Relaxed surfaces of Pt5Te8 (P-3m1)

Miller indices refer to the conventional cell with roughly a = 8.1 Å, c = 5.3 Å. A slab's termination, or an adsorbate's site, needn't be the most stable one. Unless it was free, the lattice is the bulk crystal's, which may come from another functional.

A (0001) slab (20 Pt and 32 Te atoms), relaxed in RPBE with the first 18 atoms held:
52
Lattice="8.2881 0 0 0 14.3554 0 0 0 26.1777" pbc="T T F"
Te 4.144 2.393 11.388
Te 0 9.57 11.388
Te 0 2.381 11.507
Te 2.082 5.987 11.507
Te 6.206 5.987 11.507
Te 4.144 9.559 11.507
Te 2.062 13.165 11.507
Te 6.226 13.165 11.507
Pt 0 0 13.089
Pt 4.144 7.178 13.089
Te 2.062 1.19 14.671
Te 6.226 1.19 14.671
Te 4.144 4.797 14.671
Te 2.082 8.368 14.671
Te 6.206 8.368 14.671
Te 0 11.975 14.671
Te 0 4.785 14.789
Te 4.144 11.963 14.789
Pt 0 0.001 7.331
Te 2.002 1.145 8.664
Te 6.286 1.145 8.664
Te 0 12.053 8.657
Te 0 4.794 8.816
Te 4.144 4.787 8.758
Te 2.08 8.371 8.757
Te 6.208 8.371 8.757
Te 4.144 11.946 8.828
Pt 2.078 3.585 10.104
Pt 6.21 3.585 10.104
Pt 0 7.202 10.132
Pt 4.144 7.172 10.089
Pt 2.059 10.755 10.119
Pt 6.229 10.755 10.119
Pt 4.144 14.345 10.09
Pt 0 0.001 10.207
Pt 4.144 7.177 15.971
Pt 4.144 14.331 16.046
Pt 0 0.005 16.089
Pt 2.066 3.592 16.074
Pt 6.222 3.592 16.074
Pt 0 7.188 16.088
Pt 2.085 10.778 16.058
Pt 6.203 10.778 16.058
Te 0 2.391 17.419
Te 4.144 2.384 17.362
Te 0 9.587 17.35
Te 2.064 13.162 17.42
Te 6.224 13.162 17.42
Te 2.142 6.033 17.514
Te 6.146 6.033 17.514
Te 4.144 9.48 17.52
Pt 4.144 7.177 18.846

A (0001) slab (20 Pt and 32 Te atoms), relaxed in RPBE with the first 27 atoms held:
52
Lattice="8.2881 0 0 0 14.3554 0 0 0 26.1777" pbc="T T F"
Pt 0 0.001 6.081
Te 2.002 1.145 7.414
Te 6.286 1.145 7.414
Te 0 12.053 7.407
Te 4.144 4.787 7.508
Te 2.08 8.371 7.507
Te 6.208 8.371 7.507
Te 0 4.794 7.566
Te 4.144 11.946 7.578
Pt 4.144 7.172 8.839
Pt 4.144 14.345 8.84
Pt 2.078 3.585 8.854
Pt 6.21 3.585 8.854
Pt 0 7.202 8.882
Pt 2.059 10.755 8.869
Pt 6.229 10.755 8.869
Pt 0 0.001 8.957
Te 4.144 2.393 10.138
Te 0 9.57 10.138
Te 0 2.381 10.257
Te 2.082 5.987 10.257
Te 6.206 5.987 10.257
Te 4.144 9.559 10.257
Te 2.062 13.165 10.257
Te 6.226 13.165 10.257
Pt 0 0 11.839
Pt 4.144 7.178 11.839
Te 2.01 8.367 13.416
Te 6.278 8.367 13.416
Te 0 11.996 13.403
Te 2.049 1.154 13.49
Te 6.239 1.154 13.49
Te 4.144 4.649 13.511
Te 4.144 11.88 13.487
Te 0 4.793 13.684
Pt 4.144 7.135 14.673
Pt 2.077 10.747 14.791
Pt 6.211 10.747 14.791
Pt 4.144 14.259 14.799
Pt 2.068 3.54 14.93
Pt 6.22 3.54 14.93
Pt 0 7.197 14.924
Pt 0 14.322 14.901
Te 0 9.613 16.137
Te 4.144 2.284 16.184
Te 4.144 9.435 16.218
Te 2.079 13.097 16.185
Te 6.209 13.097 16.185
Te 0 2.338 16.272
Te 2.176 6.04 16.292
Te 6.112 6.04 16.292
Pt 4.144 7.2 17.624

A (0001) slab with OH added as an adsorbate (1 H, 1 O, 20 Pt and 32 Te atoms), relaxed in RPBE with the first 27 atoms held:
54
Lattice="8.2881 0 0 0 14.3554 0 0 0 26.1777" pbc="T T F"
Pt 0 0.001 6.081
Te 2.002 1.145 7.414
Te 6.286 1.145 7.414
Te 0 12.053 7.407
Te 4.144 4.787 7.508
Te 2.08 8.371 7.507
Te 6.208 8.371 7.507
Te 0 4.794 7.566
Te 4.144 11.946 7.578
Pt 4.144 7.172 8.839
Pt 4.144 14.345 8.84
Pt 2.078 3.585 8.854
Pt 6.21 3.585 8.854
Pt 0 7.202 8.882
Pt 2.059 10.755 8.869
Pt 6.229 10.755 8.869
Pt 0 0.001 8.957
Te 4.144 2.393 10.138
Te 0 9.57 10.138
Te 0 2.381 10.257
Te 2.082 5.987 10.257
Te 6.206 5.987 10.257
Te 4.144 9.559 10.257
Te 2.062 13.165 10.257
Te 6.226 13.165 10.257
Pt 0 0 11.839
Pt 4.144 7.178 11.839
Te 1.957 8.384 13.222
Te 0.032 11.936 13.338
Te 4.22 11.869 13.432
Te 2.169 1.141 13.48
Te 6.304 1.162 13.488
Te 6.292 8.244 13.453
Te 0.146 4.694 13.579
Te 4.312 4.687 13.584
Pt 4.096 7.169 14.684
Pt 2.144 10.709 14.694
Pt 6.265 10.688 14.743
Pt 0.117 7.075 14.845
Pt 4.239 14.235 14.793
Pt 0.095 14.275 14.837
Pt 2.204 3.507 14.905
Pt 6.397 3.517 14.948
Te 4.202 9.412 16.1
Te 0.086 9.526 16.056
Te 2.154 13.037 16.125
Te 6.316 13.049 16.143
Te 4.277 2.264 16.189
Te 2.28 5.964 16.218
Te 0.166 2.259 16.269
Te 6.824 5.679 16.579
Pt 4.7 6.926 17.328
O 4.661 6.887 19.322
H 5.357 7.471 19.673

A (0001) slab (20 Pt and 32 Te atoms), relaxed in RPBE with the first 27 atoms held:
52
Lattice="8.2881 0 0 0 14.3554 0 0 0 26.1777" pbc="T T F"
Pt 0 0.001 6.081
Te 2.002 1.145 7.414
Te 6.286 1.145 7.414
Te 0 12.053 7.407
Te 4.144 4.787 7.508
Te 2.08 8.371 7.507
Te 6.208 8.371 7.507
Te 0 4.794 7.566
Te 4.144 11.946 7.578
Pt 4.144 7.172 8.839
Pt 4.144 14.345 8.84
Pt 2.078 3.585 8.854
Pt 6.21 3.585 8.854
Pt 0 7.202 8.882
Pt 2.059 10.755 8.869
Pt 6.229 10.755 8.869
Pt 0 0.001 8.957
Te 4.144 2.393 10.138
Te 0 9.57 10.138
Te 0 2.381 10.257
Te 2.082 5.987 10.257
Te 6.206 5.987 10.257
Te 4.144 9.559 10.257
Te 2.062 13.165 10.257
Te 6.226 13.165 10.257
Pt 0 0 11.839
Pt 4.144 7.178 11.839
Te 1.899 8.282 13.287
Te 4.189 11.757 13.448
Te 0.017 11.851 13.354
Te 2.15 1.054 13.513
Te 6.295 1.087 13.522
Te 6.303 8.145 13.46
Te 4.304 4.556 13.635
Te 0.143 4.604 13.692
Pt 4.004 7.089 14.591
Pt 2.098 10.602 14.729
Pt 6.249 10.577 14.748
Pt 4.223 14.127 14.806
Pt 0.081 14.182 14.863
Pt 2.215 3.395 14.976
Pt 6.396 3.423 15.045
Pt 0.109 6.98 14.972
Te 4.173 9.293 16.146
Te 0.042 9.444 16.114
Te 2.137 12.935 16.143
Te 6.295 12.933 16.15
Te 4.276 2.142 16.249
Te 0.159 2.147 16.325
Te 2.313 5.879 16.314
Te 6.929 5.512 16.823
Pt 4.747 6.785 17.138

A (0001) slab with O2H added as an adsorbate (1 H, 2 O, 20 Pt and 32 Te atoms), relaxed in RPBE with the first 27 atoms held:
55
Lattice="8.2881 0 0 0 14.3554 0 0 0 26.1777" pbc="T T F"
Pt 0 0.001 6.081
Te 2.002 1.145 7.414
Te 6.286 1.145 7.414
Te 0 12.053 7.407
Te 4.144 4.787 7.508
Te 2.08 8.371 7.507
Te 6.208 8.371 7.507
Te 0 4.794 7.566
Te 4.144 11.946 7.578
Pt 4.144 7.172 8.839
Pt 4.144 14.345 8.84
Pt 2.078 3.585 8.854
Pt 6.21 3.585 8.854
Pt 0 7.202 8.882
Pt 2.059 10.755 8.869
Pt 6.229 10.755 8.869
Pt 0 0.001 8.957
Te 4.144 2.393 10.138
Te 0 9.57 10.138
Te 0 2.381 10.257
Te 2.082 5.987 10.257
Te 6.206 5.987 10.257
Te 4.144 9.559 10.257
Te 2.062 13.165 10.257
Te 6.226 13.165 10.257
Pt 0 0 11.839
Pt 4.144 7.178 11.839
Te 2.049 1.173 13.441
Te 6.209 1.177 13.44
Te 2.038 8.356 13.412
Te 6.22 8.361 13.407
Te 4.128 11.908 13.439
Te 8.269 11.981 13.377
Te 4.132 4.718 13.482
Te 8.286 4.795 13.582
Pt 2.072 10.764 14.747
Pt 4.125 7.156 14.79
Pt 8.278 7.174 14.846
Pt 6.176 10.761 14.758
Pt 4.129 14.282 14.761
Pt 8.273 14.335 14.84
Pt 2.051 3.57 14.866
Pt 6.221 3.566 14.853
Te 4.136 2.314 16.13
Te 8.27 9.606 16.084
Te 2.057 13.121 16.141
Te 6.199 13.123 16.142
Te 8.278 2.351 16.204
Te 6.164 5.997 16.235
Te 4.11 9.528 16.193
Te 2.087 6.01 16.28
Pt 4.1 7.196 17.611
O 4.404 7.187 19.56
O 3.511 8.124 20.262
H 2.905 7.49 20.695

A (0001) slab with O2H added as an adsorbate (1 H, 2 O, 20 Pt and 32 Te atoms), relaxed in RPBE with the first 27 atoms held:
55
Lattice="8.2881 0 0 0 14.3554 0 0 0 26.1777" pbc="T T F"
Pt 0 0.001 6.081
Te 2.002 1.145 7.414
Te 6.286 1.145 7.414
Te 0 12.053 7.407
Te 4.144 4.787 7.508
Te 2.08 8.371 7.507
Te 6.208 8.371 7.507
Te 0 4.794 7.566
Te 4.144 11.946 7.578
Pt 4.144 7.172 8.839
Pt 4.144 14.345 8.84
Pt 2.078 3.585 8.854
Pt 6.21 3.585 8.854
Pt 0 7.202 8.882
Pt 2.059 10.755 8.869
Pt 6.229 10.755 8.869
Pt 0 0.001 8.957
Te 4.144 2.393 10.138
Te 0 9.57 10.138
Te 0 2.381 10.257
Te 2.082 5.987 10.257
Te 6.206 5.987 10.257
Te 4.144 9.559 10.257
Te 2.062 13.165 10.257
Te 6.226 13.165 10.257
Pt 0 0 11.839
Pt 4.144 7.178 11.839
Te 2.049 1.171 13.445
Te 6.211 1.173 13.443
Te 2.038 8.361 13.413
Te 6.221 8.365 13.411
Te 8.27 11.986 13.381
Te 4.132 4.719 13.478
Te 4.13 11.902 13.451
Te 8.281 4.793 13.576
Pt 4.125 7.158 14.79
Pt 8.277 7.173 14.84
Pt 2.071 10.762 14.756
Pt 6.182 10.76 14.768
Pt 4.13 14.281 14.766
Pt 8.274 14.336 14.847
Pt 2.047 3.573 14.86
Pt 6.22 3.568 14.852
Te 4.134 2.319 16.128
Te 8.273 9.602 16.09
Te 2.058 13.12 16.147
Te 6.2 13.123 16.149
Te 8.276 2.355 16.205
Te 6.167 6.006 16.236
Te 4.116 9.525 16.217
Te 2.084 6.012 16.257
Pt 4.11 7.216 17.61
O 4.318 7.052 19.564
O 3.134 7.545 20.286
H 3.508 8.352 20.694

A (0001) slab with O2H added as an adsorbate (1 H, 2 O, 20 Pt and 32 Te atoms), relaxed in RPBE with the first 27 atoms held:
55
Lattice="8.2881 0 0 0 14.3554 0 0 0 26.1777" pbc="T T F"
Pt 0 0.001 6.081
Te 2.002 1.145 7.414
Te 6.286 1.145 7.414
Te 0 12.053 7.407
Te 4.144 4.787 7.508
Te 2.08 8.371 7.507
Te 6.208 8.371 7.507
Te 0 4.794 7.566
Te 4.144 11.946 7.578
Pt 4.144 7.172 8.839
Pt 4.144 14.345 8.84
Pt 2.078 3.585 8.854
Pt 6.21 3.585 8.854
Pt 0 7.202 8.882
Pt 2.059 10.755 8.869
Pt 6.229 10.755 8.869
Pt 0 0.001 8.957
Te 4.144 2.393 10.138
Te 0 9.57 10.138
Te 0 2.381 10.257
Te 2.082 5.987 10.257
Te 6.206 5.987 10.257
Te 4.144 9.559 10.257
Te 2.062 13.165 10.257
Te 6.226 13.165 10.257
Pt 0 0 11.839
Pt 4.144 7.178 11.839
Te 1.971 8.379 13.211
Te 0.06 11.926 13.336
Te 4.247 11.858 13.431
Te 2.201 1.132 13.482
Te 6.33 1.154 13.491
Te 6.315 8.227 13.453
Te 0.187 4.677 13.579
Te 4.35 4.677 13.591
Pt 4.12 7.161 14.679
Pt 2.173 10.693 14.695
Pt 6.293 10.674 14.737
Pt 0.151 7.062 14.844
Pt 4.269 14.221 14.796
Pt 0.126 14.262 14.834
Pt 2.245 3.49 14.909
Pt 6.439 3.506 14.957
Te 4.231 9.401 16.102
Te 0.112 9.512 16.052
Te 2.182 13.024 16.125
Te 6.348 13.033 16.141
Te 4.316 2.251 16.195
Te 2.316 5.95 16.225
Te 0.207 2.237 16.273
Te 6.89 5.653 16.591
Pt 4.736 6.888 17.304
O 4.75 6.762 19.289
O 5.823 7.536 19.927
H 6.055 6.92 20.651
